Relaxed surfaces of Pd2Ac5O12 (C2/m)

Miller indices refer to the conventional cell with roughly a = 13.4 Å, b = 6.3 Å, c = 8.0 Å, beta = 107.1°. A slab's termination, or an adsorbate's site, needn't be the most stable one. Unless it was free, the lattice is the bulk crystal's, which may come from another functional.

A (11-2) slab (20 Ac, 48 O and 8 Pd atoms, net moment 3.1 μB), relaxed in r2SCAN:
76
Lattice="7.3587 0 0 -0.0347 12.8171 0 0 0 28.0664" pbc="T T F"
O 1.736 9.65 8.051
O 1.082 6.89 8.203
O 4.445 8.85 8.201
O 4.797 0.466 8.356
O 0.845 2.478 8.359
Pd 2.7 7.976 8.397
O 3.698 6.314 8.633
Ac 2.412 0.725 8.948
Ac 1.884 4.613 9.038
Ac 6.058 7.074 9.049
Ac 5.373 11.033 8.974
Ac 5.918 2.465 9.194
O 0.394 11.948 9.558
O 6.825 4.781 9.747
O 3.491 2.776 9.808
O 6.99 9.239 9.871
Pd 1.398 10.212 9.877
O 3.129 11.23 9.914
O 2.377 8.496 10.23
O 6.483 1.409 11.3
O 1.903 0.637 11.423
O 5.53 7.067 11.437
O 5.724 11.438 11.432
O 2.083 5.037 11.45
Pd 0.083 12.505 11.521
O 1.089 10.784 11.803
Ac 2.833 2.756 12.3
Ac 7.072 5.226 12.267
Ac 3.179 7.129 12.377
Ac 6.583 9.158 12.411
Ac 3.443 11.619 12.434
O 5.163 3.651 12.924
O 4.426 0.945 13.248
Pd 6.192 1.899 13.206
O 0.537 2.958 13.237
O 0.819 7.311 13.161
O 4.181 9.284 13.166
O 7.194 0.173 13.458
O 3.851 5.937 14.609
O 3.149 3.152 14.83
O 6.619 5.166 14.819
Pd 4.853 4.211 14.861
O 6.829 9.644 14.9
O 2.833 11.616 14.905
O 5.882 2.459 15.143
Ac 0.208 7.309 15.633
Ac 4.427 9.769 15.655
Ac 0.472 11.798 15.689
Ac 3.973 0.884 15.799
Ac 0.853 3.354 15.767
O 2.562 8.143 16.263
Pd 3.569 6.422 16.546
O 1.603 1.073 16.616
O 1.784 5.473 16.644
O 5.286 7.489 16.634
O 5.48 11.86 16.63
O 4.562 4.701 16.767
O 1.274 10.431 17.837
O 0.522 7.697 18.153
Pd 2.254 8.715 18.19
O 4.02 9.688 18.196
O 4.22 1.329 18.319
O 0.195 3.334 18.258
O 3.258 6.979 18.509
Ac 5.127 3.645 18.872
Ac 1.802 1.497 19.029
Ac 4.952 11.853 19.017
Ac 1.274 5.386 19.119
Ac 5.637 7.894 19.092
O 7.312 12.613 19.434
O 2.841 3.632 19.708
O 6.247 5.644 19.711
Pd 0.952 10.951 19.669
O 6.565 10.077 19.865
O 2.569 12.038 19.863
O 1.915 9.277 20.015

A (310) slab (15 Ac, 36 O and 6 Pd atoms, net moment 6.9 μB), relaxed in r2SCAN:
57
Lattice="7.9811 0 0 1.954 11.3116 0 0 0 26.3667" pbc="T T F"
O 4.092 4.493 8.736
O 5.972 0.979 8.817
O 1.997 0.946 8.867
O 5.974 8.46 9.008
O 1.907 8.748 9.039
Pd 2.465 5.177 9.412
Ac 4.042 9.971 9.428
Ac 7.818 9.994 9.428
Ac 4.023 2.107 9.737
Ac 6.024 6.133 9.732
O 8.799 6.239 9.78
O 3.479 6.794 9.758
Ac 7.926 1.987 9.857
O 1.853 3.557 10.204
O 6.165 3.723 10.389
Pd 1.957 7.638 10.664
O 5.947 10.992 10.726
O 9.88 11.038 10.68
O 8.517 8.786 11.56
O 3.26 8.884 11.555
O 5.979 6.329 12.124
O 3.937 2.395 12.27
O 8.021 2.399 12.338
O 1.999 6.442 12.291
Pd 1.907 10.083 12.401
Ac 2.035 3.952 12.817
Ac 5.905 3.876 12.859
Ac 3.991 0 13.183
O 6.638 0.035 13.209
O 3.297 11.277 13.158
Ac 4.031 7.435 13.508
Ac 7.9 7.36 13.55
Pd 8.028 1.228 13.966
O 1.914 8.912 14.028
O 7.936 4.87 14.076
O 5.998 8.916 14.097
O 3.956 4.983 14.243
O 6.675 2.428 14.812
O 1.418 2.525 14.806
O 3.988 0.32 15.641
O 0.055 0.274 15.687
Pd 7.978 3.674 15.703
O 3.77 7.588 15.977
O 8.083 7.754 16.162
Ac 2.009 9.324 16.51
O 6.456 4.518 16.609
O 1.136 5.072 16.587
Ac 3.911 5.178 16.635
Ac 5.912 9.205 16.629
Ac 2.117 1.318 16.939
Ac 5.893 1.341 16.939
Pd 7.47 6.135 16.955
O 8.028 2.563 17.327
O 3.961 2.852 17.359
O 3.963 10.332 17.55
O 7.938 10.365 17.5
O 5.843 6.818 17.631
